Relaxed point defects in C3ON2F3 (P21/c)

Each is one defect in a periodic cell, named by the atoms that it adds and removes. Nearby atoms may have rearranged, and its site needn't be the most stable one. Unless it was free, the lattice is the bulk crystal's, which may come from another functional.

N in place of one C atom (C35F36N25O12, charge +1), relaxed in r2SCAN+rVV10:
108
Lattice="-1.9047 4.5815 8.4581 10.7264 4.5815 0.0726 1.9047 9.1631 -8.4581" pbc="T T T"
N 2.304 9.356 -7.908
C 8.756 11.43 -7.21
F 7.632 11.992 -6.724
O 10.716 12.713 -6.534
C 3.717 9.329 -6.431
C 9.911 11.67 -6.273
O 2.931 10.403 -6.242
F 5.967 9.67 -5.945
C 4.867 9.086 -5.461
N 11.676 12.718 -5.518
F 5.069 7.778 -5.322
F 5.042 12.346 -5.287
N 10.219 11.008 -5.209
C 11.331 11.687 -4.777
F 4.553 9.633 -4.282
F 8.071 8.69 -4.168
F 8.059 13.271 -4.155
C 1.371 6.703 -3.687
C 1.342 11.248 -3.663
N 2.467 7.391 -3.227
N 2.44 11.945 -3.218
F 7.551 10.54 -3.121
N 1.032 5.649 -2.98
C 7.785 9.229 -2.966
N 1.027 10.186 -2.954
C 7.791 13.806 -2.949
F 6.653 8.651 -2.512
F 6.662 13.239 -2.481
C 2.766 6.702 -2.173
O 9.666 7.897 -2.198
C 2.767 11.254 -2.174
O 9.698 12.486 -2.226
O 1.974 5.644 -1.956
C 8.915 8.991 -2.001
C 8.934 13.563 -2
O 1.986 10.188 -1.946
F 5.027 6.349 -1.675
F 5.032 10.928 -1.677
C 3.899 6.924 -1.207
N 10.612 7.896 -1.174
C 3.904 11.492 -1.216
N 10.657 12.473 -1.216
N 10.691 17.078 -1.182
F 4.118 12.809 -1.053
F 4.111 3.642 -1.003
F 4.136 8.236 -1.04
N 9.242 9.694 -0.967
N 9.268 14.253 -0.958
N 9.274 5.1 -0.894
C 10.314 8.981 -0.493
C 10.352 13.537 -0.509
F 3.588 1.779 0.021
F 3.616 6.376 -0.011
F 3.619 10.955 -0.011
F 7.109 16.561 0.044
F 7.079 7.377 0.078
F 7.102 11.956 0.07
C 0.375 4.794 0.583
C 0.419 9.351 0.564
N 1.441 4.061 1.05
N 1.487 8.627 1.036
N 1.466 13.231 0.974
F 6.583 5.519 1.117
F 6.599 10.1 1.112
F 6.629 14.699 1.087
N 0.093 1.241 1.247
N 0.137 10.441 1.243
N 0.09 5.872 1.276
C 6.802 6.834 1.279
C 6.833 11.412 1.271
F 5.703 11.985 1.744
F 5.679 7.398 1.753
O 8.73 8.13 2.003
O 8.746 12.717 2.012
C 1.787 4.76 2.083
C 1.827 9.327 2.068
C 7.946 7.066 2.232
C 7.97 11.646 2.228
O 1.046 5.854 2.29
O 1.09 10.431 2.264
F 4.058 5.065 2.567
F 4.089 9.666 2.565
C 2.926 4.508 3.033
N 9.693 8.127 3.01
C 2.961 9.086 3.028
N 9.695 12.72 3.031
F 3.194 7.777 3.185
N 8.278 6.37 3.272
N 8.287 10.955 3.275
C 9.374 7.068 3.721
C 9.375 11.657 3.734
F 2.661 5.033 4.241
F 2.68 9.63 4.23
F 6.181 8.676 4.363
C -0.576 6.675 4.819
N 0.524 7.366 5.267
F 5.664 5.96 5.361
F 5.671 10.535 5.398
N -0.91 5.627 5.538
C 5.892 9.225 5.553
F 4.778 8.65 6.032
C 0.835 6.69 6.322
O 7.827 7.925 6.287
C 7.039 8.995 6.512
O 0.043 5.631 6.561
F 3.101 6.343 6.817
C 1.975 6.918 7.277
C 8.446 8.973 7.969

N in place of one C atom (C35F36N25O12, charge -1), loosely relaxed in r2SCAN+rVV10:
108
Lattice="-1.9047 4.5815 8.4581 10.7264 4.5815 0.0726 1.9047 9.1631 -8.4581" pbc="T T T"
C 2.279 9.435 -7.678
N 3.431 8.814 -7.281
C 8.674 11.298 -7.12
F 7.534 11.803 -6.605
F 5.88 9.24 -6.469
O 10.495 12.735 -6.418
C 9.822 11.6 -6.2
N 3.599 8.925 -6.007
C 4.943 8.784 -5.605
F 5.113 12.293 -5.387
N 11.46 12.805 -5.414
N 10.214 10.92 -5.174
C 11.253 11.707 -4.725
F 5.108 9.483 -4.455
F 7.928 8.702 -4.149
F 8.052 13.261 -4.104
C 1.343 6.747 -3.663
C 1.243 11.317 -3.6
N 2.407 7.469 -3.179
N 2.345 12.017 -3.171
F 7.491 10.558 -3.071
N 1.067 5.647 -2.998
C 7.733 9.244 -2.933
N 0.951 10.246 -2.898
C 7.785 13.819 -2.906
F 6.652 8.667 -2.373
F 6.654 13.259 -2.429
O 9.729 7.987 -2.336
C 2.753 6.747 -2.166
O 9.704 12.521 -2.188
C 8.927 9.019 -2.051
C 2.7 11.316 -2.147
O 2.02 5.639 -1.983
C 8.924 13.584 -1.953
O 1.942 10.238 -1.913
F 5.017 6.402 -1.674
F 4.974 10.937 -1.72
N 10.706 7.97 -1.343
F 4.16 3.692 -1.16
C 3.886 6.97 -1.205
C 3.867 11.541 -1.231
N 10.662 12.515 -1.177
F 4.135 12.848 -1.101
F 4.116 8.278 -1.018
N 9.249 9.672 -0.983
N 10.688 17.09 -1.003
N 9.238 14.263 -0.899
N 9.325 5.163 -0.846
C 10.371 8.987 -0.586
C 10.341 13.57 -0.462
F 3.72 1.844 -0.081
F 3.605 6.407 -0.012
F 3.622 11.015 -0.013
F 7.129 11.91 0.021
F 7.093 7.348 0.07
F 6.966 16.441 0.129
C 0.429 4.77 0.5
C 0.405 9.375 0.615
N 1.571 4.114 0.877
N 1.495 8.658 1.044
F 6.655 10.029 1.028
F 6.604 5.484 1.1
C 6.861 11.343 1.215
F 6.609 14.556 1.177
N 0.093 1.507 1.257
N 0.05 5.744 1.297
C 6.81 6.8 1.266
N 0.094 10.413 1.357
F 5.651 7.348 1.705
F 5.725 11.878 1.69
O 8.791 12.634 1.925
C 1.841 4.707 1.991
O 8.607 8.199 2.085
C 1.816 9.311 2.112
C 7.987 11.592 2.178
O 0.61 1.862 2.349
O 1.004 5.708 2.309
C 7.904 7.07 2.253
O 1.047 10.375 2.374
F 4.108 5.023 2.48
F 4.109 9.51 2.551
C 2.976 4.438 2.938
C 2.958 9.019 3.049
N 9.729 12.646 2.955
N 9.509 8.253 3.147
F 3.351 12.066 3.142
F 3.115 7.692 3.207
N 8.228 6.385 3.299
N 8.266 10.942 3.257
C 9.375 11.621 3.695
C 9.251 7.147 3.809
F 2.708 4.961 4.152
F 2.741 9.572 4.255
F 6.241 8.695 4.426
C -0.575 6.659 4.781
N 0.535 7.355 5.191
F 5.658 5.967 5.381
F 5.741 10.569 5.441
N -0.905 5.635 5.533
C 5.975 9.258 5.625
F 4.833 8.701 6.09
C 0.849 6.702 6.262
O 7.836 7.929 6.404
O 0.057 5.66 6.537
F 3.133 6.392 6.638
C 7.103 9.029 6.588
C 2.021 6.955 7.167
C 8.497 9.032 8.124

N in place of one O atom (C36F36N25O11, charge +1), loosely relaxed in r2SCAN+rVV10:
108
Lattice="-1.9047 4.5815 8.4581 10.7264 4.5815 0.0726 1.9047 9.1631 -8.4581" pbc="T T T"
C 2.276 9.272 -7.814
C 8.669 11.376 -7.233
F 7.568 11.972 -6.745
O 10.616 12.671 -6.617
C 3.794 9.402 -6.429
C 9.836 11.625 -6.318
N 2.925 10.57 -6.213
F 6.044 9.767 -5.96
N 11.605 12.697 -5.641
C 4.95 9.143 -5.493
F 5.198 7.832 -5.394
N 10.187 10.981 -5.253
F 5.132 12.425 -5.263
C 11.309 11.665 -4.869
F 4.648 9.63 -4.276
F 8.068 13.258 -4.175
F 8.096 8.687 -4.113
C 1.368 6.707 -3.784
C 1.346 11.285 -3.669
N 2.467 7.393 -3.336
N 2.412 12.007 -3.186
N 1.032 5.658 -3.059
F 7.568 10.534 -3.063
N 1.076 10.175 -3.013
C 7.81 13.785 -2.964
C 7.801 9.223 -2.91
F 6.674 8.641 -2.458
F 6.685 13.221 -2.487
C 2.768 6.714 -2.275
O 9.73 12.469 -2.263
C 2.775 11.275 -2.183
O 9.672 7.885 -2.132
O 1.974 5.657 -2.044
O 2.04 10.164 -2.009
C 8.959 13.537 -2.025
C 8.932 8.989 -1.944
F 5.024 6.364 -1.752
F 5.042 10.944 -1.688
C 3.893 6.941 -1.297
N 10.69 12.453 -1.255
C 3.911 11.5 -1.221
N 10.645 17.023 -1.16
N 10.632 7.901 -1.12
F 4.124 8.251 -1.128
F 4.118 3.644 -1.027
F 4.124 12.814 -1.042
N 9.291 14.219 -0.976
N 9.275 9.708 -0.927
N 9.213 5.032 -0.831
C 10.349 8.999 -0.451
C 10.381 13.507 -0.535
F 3.592 6.395 -0.105
F 3.641 1.786 0.027
F 3.629 10.942 -0.027
F 7.019 16.477 0.006
F 7.101 7.375 0.069
F 7.122 11.943 0.098
C 0.436 9.32 0.545
C 0.415 4.824 0.614
N 1.519 8.621 1.017
N 1.512 4.126 1.057
F 6.605 5.524 1.12
F 6.589 10.088 1.125
N 1.503 13.222 1.055
F 6.53 14.645 1.094
N 0.121 10.396 1.232
N 0.094 5.876 1.333
C 6.814 6.841 1.273
C 6.826 11.398 1.292
N 0.082 1.301 1.424
F 5.68 7.404 1.725
F 5.699 11.977 1.753
O 8.677 8.198 2.045
O 8.753 12.677 2.039
C 1.831 4.807 2.109
C 1.836 9.325 2.054
C 7.942 7.093 2.24
O 1.05 5.87 2.344
O 1.068 10.407 2.255
C 7.952 11.623 2.265
F 4.096 5.157 2.562
F 4.093 9.686 2.573
C 2.982 4.574 3.048
C 2.965 9.103 3.025
N 9.631 8.211 3.058
N 9.691 12.677 3.062
F 3.204 7.795 3.193
N 8.294 6.386 3.264
N 8.243 10.948 3.329
C 9.357 7.119 3.737
C 9.341 11.63 3.784
F 2.662 9.651 4.22
F 2.715 5.105 4.256
F 6.209 8.659 4.382
C -0.62 6.661 4.876
N 0.496 7.341 5.294
F 5.687 5.942 5.356
F 5.669 10.508 5.419
N -0.95 5.629 5.628
C 5.88 9.197 5.567
F 4.754 8.617 6.008
O 7.818 7.881 6.328
C 0.814 6.682 6.356
O 0.013 5.637 6.632
C 6.996 8.962 6.566
F 3.092 6.343 6.775
C 1.981 6.915 7.275
C 8.407 8.916 8.07

N in place of one O atom (C36F36N25O11, charge -1), loosely relaxed in r2SCAN+rVV10:
108
Lattice="-1.9047 4.5815 8.4581 10.7264 4.5815 0.0726 1.9047 9.1631 -8.4581" pbc="T T T"
C 2.304 9.374 -7.853
C 8.717 11.38 -7.183
F 7.591 11.959 -6.718
O 10.602 12.707 -6.437
C 3.658 9.414 -6.306
C 9.853 11.618 -6.229
N 2.863 10.476 -6.107
F 5.978 9.647 -5.876
C 4.802 9.125 -5.411
N 11.554 12.723 -5.425
F 5.027 7.791 -5.256
F 5.176 12.413 -5.3
N 10.186 10.922 -5.191
C 11.262 11.647 -4.732
F 4.622 9.649 -4.171
F 8.061 13.239 -4.159
F 8.033 8.657 -4.138
C 1.331 6.676 -3.659
C 1.374 11.273 -3.676
N 2.418 7.387 -3.209
N 2.449 11.984 -3.2
F 7.552 10.518 -3.087
N 1.032 5.61 -2.953
N 1.051 10.21 -2.976
C 7.788 13.788 -2.959
C 7.782 9.202 -2.934
F 6.664 13.213 -2.483
F 6.665 8.636 -2.44
O 9.733 7.922 -2.258
C 2.751 6.698 -2.169
C 2.759 11.294 -2.154
O 9.72 12.509 -2.237
C 8.94 8.971 -2.004
C 8.93 13.567 -2.008
O 1.991 5.617 -1.941
O 1.994 10.213 -1.946
F 5.02 6.355 -1.693
F 5.025 10.96 -1.656
N 10.697 7.916 -1.252
C 3.896 6.936 -1.224
C 3.887 11.525 -1.189
N 10.674 12.515 -1.221
N 10.661 17.053 -1.176
F 4.134 3.642 -1.065
F 4.134 8.247 -1.07
N 9.269 5.089 -0.952
F 4.121 12.835 -1.017
N 9.237 14.253 -0.958
N 9.257 9.643 -0.946
C 10.367 8.953 -0.519
C 10.342 13.57 -0.511
F 3.645 1.791 -0.01
F 3.629 6.402 -0.016
F 3.617 10.969 0.007
F 7.116 7.364 0.052
F 7.105 11.946 0.068
F 7.084 16.5 0.071
C 0.426 4.767 0.558
C 0.392 9.39 0.57
N 1.545 4.095 0.982
N 1.508 8.715 1.002
F 6.629 5.506 1.094
F 6.595 10.092 1.107
N 1.464 13.262 1.07
F 6.579 14.649 1.115
N 0.068 1.289 1.34
N 0.077 5.799 1.293
C 6.863 6.818 1.258
N 0.035 10.414 1.31
C 6.831 11.404 1.273
F 5.73 7.386 1.734
F 5.71 11.978 1.746
O 8.737 8.156 2
O 8.769 12.684 1.978
C 1.839 4.755 2.051
C 1.802 9.386 2.068
C 7.999 7.059 2.207
C 7.976 11.631 2.221
O 1.031 5.797 2.307
O 0.986 10.415 2.323
F 4.097 5.158 2.516
F 4.078 9.712 2.547
C 2.99 4.544 2.996
N 9.693 8.17 3.017
C 2.946 9.151 3.014
N 9.726 12.684 2.992
N 8.333 6.37 3.247
F 3.171 7.833 3.162
N 8.286 10.954 3.276
C 9.41 7.09 3.705
C 9.393 11.64 3.715
F 2.71 5.089 4.2
F 2.678 9.683 4.221
F 6.17 8.677 4.306
C -0.551 6.661 4.794
N 0.54 7.361 5.248
F 5.642 5.934 5.332
F 5.674 10.532 5.357
N -0.869 5.601 5.5
C 5.911 9.217 5.516
F 4.771 8.65 5.977
O 7.799 7.898 6.246
C 0.854 6.67 6.296
O 0.08 5.602 6.515
C 7.046 8.978 6.465
F 3.125 6.339 6.763
C 1.995 6.905 7.247
C 8.458 8.966 7.986

N in place of one F atom (C36F35N25O12, charge -2), loosely relaxed in r2SCAN+rVV10:
108
Lattice="-1.9047 4.5815 8.4581 10.7264 4.5815 0.0726 1.9047 9.1631 -8.4581" pbc="T T T"
C 2.449 9.414 -7.563
C 8.616 11.363 -7.174
N 3.341 8.685 -6.869
F 7.523 12.033 -6.758
F 5.301 9.97 -6.352
O 10.483 12.697 -6.391
C 9.76 11.58 -6.231
O 3.105 10.79 -6.085
C 3.837 9.614 -5.981
N 11.442 12.692 -5.381
F 5.234 12.482 -5.288
N 10.12 10.845 -5.232
C 11.181 11.571 -4.745
F 4.826 8.028 -4.601
C 4.135 9.235 -4.544
F 8.186 13.264 -4.166
F 8.017 8.598 -4.129
C 1.344 11.225 -3.801
C 1.257 6.562 -3.693
N 2.562 11.726 -3.593
N 3.992 9.702 -3.402
N 2.356 7.246 -3.255
N 0.925 10.194 -3.081
F 7.611 10.504 -3.139
N 0.943 5.499 -2.987
C 7.914 13.829 -2.972
C 7.789 9.186 -2.938
C 3.141 10.732 -2.791
F 6.763 13.295 -2.519
F 6.66 8.676 -2.425
C 2.692 6.56 -2.217
O 9.736 7.898 -2.249
O 2.031 9.981 -2.203
O 9.798 12.502 -2.218
O 1.913 5.488 -1.985
C 8.946 8.95 -2.004
C 9.033 13.578 -2.003
F 4.986 6.288 -1.756
F 5.304 11.149 -1.794
C 3.971 11.309 -1.599
F 3.771 12.633 -1.433
C 3.831 6.78 -1.256
F 4.14 3.591 -1.234
N 10.705 7.899 -1.247
N 10.746 12.496 -1.196
F 4.014 8.067 -0.972
N 9.264 9.628 -0.951
N 9.333 14.253 -0.946
N 10.786 17.02 -0.857
N 9.432 5.093 -0.691
C 10.374 8.94 -0.52
C 10.428 13.56 -0.495
F 3.677 10.715 -0.415
F 3.578 6.121 -0.1
F 7.069 7.396 -0.026
F 7.082 12.056 0.033
F 7.022 16.403 0.051
C 0.433 4.765 0.553
C 0.463 9.376 0.597
N 1.564 4.116 0.978
N 1.589 8.723 1.038
F 6.53 10.168 0.995
F 6.521 5.578 1.055
C 6.779 6.891 1.192
C 6.766 11.475 1.207
F 6.406 14.643 1.194
N 0.323 1.497 1.27
N 0.062 5.787 1.29
N 0.064 10.374 1.352
F 5.639 7.49 1.613
F 5.637 12.036 1.67
O 8.649 8.222 1.947
O 8.739 12.682 1.939
C 1.838 4.769 2.056
C 1.847 9.389 2.116
C 7.899 7.134 2.152
C 7.903 11.66 2.175
O 1.007 5.797 2.31
O 0.998 10.387 2.378
F 4.078 5.257 2.54
F 4.075 9.889 2.685
C 2.988 4.59 3.008
N 9.608 8.211 2.979
N 9.69 12.644 2.954
F 3.332 7.889 3.13
C 2.989 9.189 3.071
N 8.218 6.432 3.185
N 8.186 10.968 3.229
C 9.313 7.127 3.663
C 9.318 11.608 3.672
F 2.68 5.127 4.206
F 2.654 9.596 4.31
F 6.391 8.706 4.551
C -0.617 6.609 4.736
N 0.518 7.277 5.122
F 5.812 5.982 5.308
N -0.944 5.583 5.487
F 5.84 10.526 5.631
C 6.088 9.21 5.766
C 0.855 6.602 6.172
F 4.934 8.624 6.164
O 0.049 5.575 6.46
F 3.172 6.348 6.493
O 7.928 7.857 6.564
C 7.198 8.959 6.746
C 2.046 6.845 7.055
F 1.885 6.273 8.245
C 8.599 8.952 8.276

N in place of one F atom (C36F35N25O12, charge -1, atomic moments summing to 0.8 μB), loosely relaxed in r2SCAN+rVV10:
108
Lattice="-1.9047 4.5815 8.4581 10.7264 4.5815 0.0726 1.9047 9.1631 -8.4581" pbc="T T T"
C 2.483 9.391 -7.556
C 8.634 11.386 -7.148
N 3.429 8.683 -6.924
F 7.539 12.051 -6.732
F 5.329 9.969 -6.35
O 10.495 12.713 -6.327
C 9.772 11.593 -6.191
O 3.169 10.776 -6.097
C 3.936 9.605 -6.023
F 5.234 12.507 -5.315
N 11.448 12.681 -5.312
N 10.125 10.837 -5.205
C 11.186 11.548 -4.7
F 4.893 8.007 -4.636
C 4.192 9.17 -4.577
F 8.003 8.588 -4.111
F 8.192 13.289 -4.15
C 1.346 11.233 -3.856
N 2.607 11.593 -3.755
C 1.262 6.52 -3.658
N 3.982 9.596 -3.42
N 2.37 7.19 -3.223
F 7.624 10.513 -3.149
N 0.939 5.459 -2.955
N 0.923 10.267 -3.014
C 7.91 13.86 -2.961
C 7.783 9.194 -2.93
C 3.166 10.627 -2.876
F 6.742 13.353 -2.526
F 6.639 8.712 -2.415
O 1.992 9.918 -2.261
C 2.702 6.496 -2.189
O 9.707 7.887 -2.211
O 9.784 12.518 -2.204
O 1.913 5.436 -1.958
C 8.93 8.954 -1.989
F 5.272 11.311 -1.956
C 9.011 13.588 -1.976
F 5.003 6.279 -1.741
C 3.951 11.286 -1.698
F 3.543 12.553 -1.498
F 4.148 3.63 -1.242
C 3.839 6.729 -1.23
N 10.675 7.887 -1.21
N 10.727 12.503 -1.176
F 3.98 8.027 -0.946
N 9.258 9.644 -0.947
N 9.31 14.257 -0.914
N 10.845 17.047 -0.895
N 9.427 5.055 -0.643
C 10.357 8.947 -0.503
F 3.773 10.615 -0.544
C 10.402 13.557 -0.461
F 3.606 6.068 -0.076
F 7.072 7.396 -0.041
F 7.052 12.031 0.021
F 7.05 16.429 0.084
C 0.428 4.784 0.556
C 0.441 9.369 0.63
N 1.557 4.133 0.984
F 6.514 5.587 1.05
F 6.515 10.156 1.007
N 1.559 8.704 1.069
C 6.761 6.901 1.173
C 6.752 11.464 1.207
F 6.426 14.666 1.216
N 0.327 1.461 1.314
N 0.068 5.82 1.28
N 0.066 10.384 1.374
F 5.626 7.505 1.588
F 5.623 12.027 1.669
O 8.64 8.235 1.936
O 8.707 12.697 1.936
C 1.846 4.806 2.045
C 7.878 7.154 2.141
C 1.836 9.376 2.139
C 7.891 11.661 2.169
O 1.023 5.842 2.291
O 1.005 10.392 2.395
F 4.076 5.307 2.591
F 4.07 9.862 2.663
C 2.986 4.622 3.008
N 9.6 8.229 2.95
N 9.657 12.669 2.951
C 2.987 9.176 3.082
N 8.202 6.453 3.175
F 3.317 7.876 3.157
N 8.183 10.968 3.22
C 9.294 7.152 3.633
C 9.302 11.627 3.666
F 2.635 5.11 4.216
F 2.674 9.61 4.317
F 6.386 8.717 4.58
C -0.625 6.64 4.729
N 0.5 7.324 5.114
F 5.842 6.017 5.314
N -0.937 5.602 5.474
F 5.834 10.521 5.684
C 6.084 9.206 5.801
C 0.853 6.651 6.159
F 4.94 8.612 6.204
O 0.063 5.609 6.442
F 3.167 6.39 6.462
O 7.978 7.885 6.537
C 7.207 8.951 6.769
C 2.05 6.889 7.036
F 1.894 6.304 8.223
C 8.623 8.939 8.285

N in place of one F atom (C36F35N25O12, charge +1, atomic moments summing to 0.7 μB), loosely relaxed in r2SCAN+rVV10:
108
Lattice="-1.9047 4.5815 8.4581 10.7264 4.5815 0.0726 1.9047 9.1631 -8.4581" pbc="T T T"
C 2.3 9.246 -8.125
C 8.756 11.378 -7.178
C 3.684 8.873 -6.63
F 7.63 11.891 -6.643
O 10.731 12.65 -6.525
O 3.03 10.062 -6.291
C 9.921 11.614 -6.254
N 4.51 8.215 -5.828
N 11.697 12.656 -5.521
N 10.234 10.955 -5.188
F 5.123 12.276 -5.244
C 11.353 11.632 -4.773
C 4.725 8.529 -4.616
F 8.034 13.365 -4.198
F 7.867 8.808 -3.989
F 4.404 9.629 -3.998
F 5.366 7.706 -3.865
C 1.396 6.66 -3.682
C 1.405 11.259 -3.717
N 2.509 7.33 -3.23
N 2.456 12.008 -3.244
F 7.729 10.78 -3.061
N 1.11 10.197 -3.002
C 7.8 13.905 -2.989
N 1.022 5.646 -2.937
C 7.809 9.465 -2.812
F 6.687 13.343 -2.48
O 9.741 12.593 -2.328
O 9.684 8.023 -2.203
F 6.678 9.096 -2.173
C 2.772 11.351 -2.176
C 2.771 6.678 -2.141
C 8.959 13.654 -2.067
O 2.031 10.255 -1.956
O 1.947 5.656 -1.899
C 8.979 9.132 -1.941
F 5.057 11.17 -1.769
F 5.001 6.283 -1.528
N 10.55 17.126 -1.491
N 10.688 12.556 -1.317
N 10.644 7.943 -1.193
C 3.909 11.622 -1.229
N 9.186 5.161 -1.096
C 3.875 6.917 -1.144
F 4.147 8.23 -1.051
F 4.096 3.688 -0.973
F 4.047 12.937 -0.994
N 9.277 14.304 -0.997
N 9.339 9.772 -0.879
C 10.365 13.588 -0.569
C 10.39 9.002 -0.455
F 3.714 10.99 -0.058
F 3.64 1.782 -0.002
F 7.106 7.374 0.044
F 3.523 6.451 0.065
F 7.029 11.964 0.114
F 7.065 16.549 0.09
C 0.417 9.367 0.515
C 0.466 4.769 0.62
N 1.378 12.994 0.661
N 1.521 8.674 0.936
N 1.519 4.018 1.077
F 6.658 5.482 1.052
F 6.657 14.645 1.086
N 0.205 1.132 1.204
C 6.86 6.796 1.236
F 6.552 10.118 1.184
N 0.191 5.842 1.327
N 0.067 10.384 1.276
C 6.801 11.428 1.326
F 5.73 7.329 1.737
F 5.695 12.011 1.842
O 8.763 8.123 1.959
C 1.819 9.315 2.016
O 8.781 12.691 1.962
C 1.865 4.694 2.124
C 8.012 7.032 2.174
C 7.975 11.655 2.237
O 1.138 5.798 2.345
O 1.013 10.354 2.291
F 4.066 9.728 2.463
F 4.135 4.981 2.553
C 2.978 9.095 2.944
N 9.726 8.132 2.965
N 9.744 12.704 2.966
C 3.011 4.434 3.057
F 3.266 7.795 3.073
N 8.367 6.328 3.199
N 8.288 10.998 3.306
C 9.444 7.05 3.655
C 9.405 11.683 3.719
F 5.952 8.813 4.193
F 2.705 9.611 4.16
F 2.778 4.983 4.263
C -0.542 6.718 4.802
F 5.668 6.058 5.322
N 0.549 7.413 5.26
F 5.517 10.673 5.264
C 5.738 9.357 5.402
N -0.869 5.662 5.514
F 4.65 8.785 5.946
O 7.682 8.03 6.005
C 0.858 6.731 6.313
C 6.918 9.108 6.298
O 0.074 5.665 6.536
F 3.133 6.437 6.777
C 1.996 6.959 7.272
C 8.367 9.009 7.741

F in place of one C atom (C35F37N24O12, charge +1), loosely relaxed in r2SCAN+rVV10:
108
Lattice="-1.9047 4.5815 8.4581 10.7264 4.5815 0.0726 1.9047 9.1631 -8.4581" pbc="T T T"
F 2.145 9.331 -8.31
C 8.79 11.57 -7.272
F 7.626 12.073 -6.812
O 10.688 12.951 -6.54
O 3.086 10.904 -6.436
C 9.917 11.874 -6.316
F 6.226 9.661 -5.454
N 11.63 12.963 -5.505
C 5.203 8.809 -5.306
N 10.23 11.197 -5.263
F 5.131 12.499 -5.112
C 11.309 11.899 -4.793
F 4.202 9.471 -4.676
F 5.58 7.785 -4.537
F 8.11 13.285 -4.193
F 8.297 8.511 -4.026
C 1.329 6.861 -3.708
C 1.219 11.218 -3.642
N 2.419 11.826 -3.376
N 2.424 7.506 -3.192
F 7.86 10.478 -3.167
N 0.973 5.764 -3.07
C 7.754 13.746 -2.975
C 8.015 9.178 -2.889
N 0.893 10.235 -2.833
F 6.66 13.067 -2.581
F 6.853 8.709 -2.393
F 5.106 10.866 -2.333
C 2.799 11.178 -2.32
C 2.709 6.746 -2.184
O 9.686 12.51 -2.207
O 1.905 5.686 -2.042
O 9.858 7.852 -2.022
C 8.87 13.551 -1.991
C 9.111 8.956 -1.888
O 1.945 10.218 -1.932
F 4.912 6.178 -1.603
C 4.102 11.353 -1.575
N 10.419 16.977 -1.364
F 4.341 12.653 -1.344
C 3.836 6.881 -1.197
N 10.62 12.531 -1.177
N 9.117 5.102 -1.146
F 4.201 8.163 -1.062
N 10.777 7.883 -0.976
F 3.973 3.585 -0.921
N 9.412 9.699 -0.874
N 9.144 14.244 -0.936
C 10.251 13.578 -0.473
C 10.47 9.002 -0.353
F 4.097 10.686 -0.413
F 3.466 6.402 0.01
F 7.103 11.848 0.049
F 7.134 16.713 -0.013
F 3.399 1.732 0.092
F 6.931 7.362 0.124
C 0.289 9.421 0.604
C 0.501 4.875 0.717
N 2.454 12.506 0.824
F 6.733 14.83 1.03
N 1.394 8.742 1.056
N 1.553 4.162 1.24
F 6.367 5.545 1.204
F 6.554 10.057 1.178
C 6.617 6.858 1.329
N -0.05 10.476 1.31
C 6.82 11.369 1.273
N 0.204 5.983 1.354
F 5.705 11.997 1.714
F 5.515 7.467 1.783
C 2.843 12.906 1.838
N 0.082 1.582 1.921
O 8.709 7.958 1.914
C 1.692 9.429 2.107
O 8.649 12.748 2.09
C 7.956 11.611 2.23
C 1.877 4.899 2.253
C 7.773 7.066 2.284
O 0.895 10.481 2.336
O 1.135 6 2.394
F 3.937 9.865 2.567
F 4.104 5.267 2.85
N 9.682 7.937 2.903
C 2.844 9.23 3.046
N 9.597 12.752 3.112
C 2.977 4.653 3.247
F 3.143 7.931 3.184
N 8.327 10.872 3.225
N 8.024 6.468 3.408
C 9.358 11.624 3.74
C 9.216 7.028 3.766
F 5.909 8.706 4.181
F 2.558 9.745 4.258
F 2.635 5.129 4.458
C -0.574 6.611 4.802
N 0.451 7.347 5.345
F 5.385 10.505 5.313
N -0.823 5.469 5.405
F 5.511 5.878 5.381
C 5.635 9.192 5.41
F 4.534 8.573 5.871
O 7.506 7.828 6.121
C 0.803 6.593 6.335
C 6.802 8.948 6.324
O 0.11 5.45 6.443
F 3.037 6.284 7.013
C 1.87 6.853 7.366
C 8.261 8.931 7.713
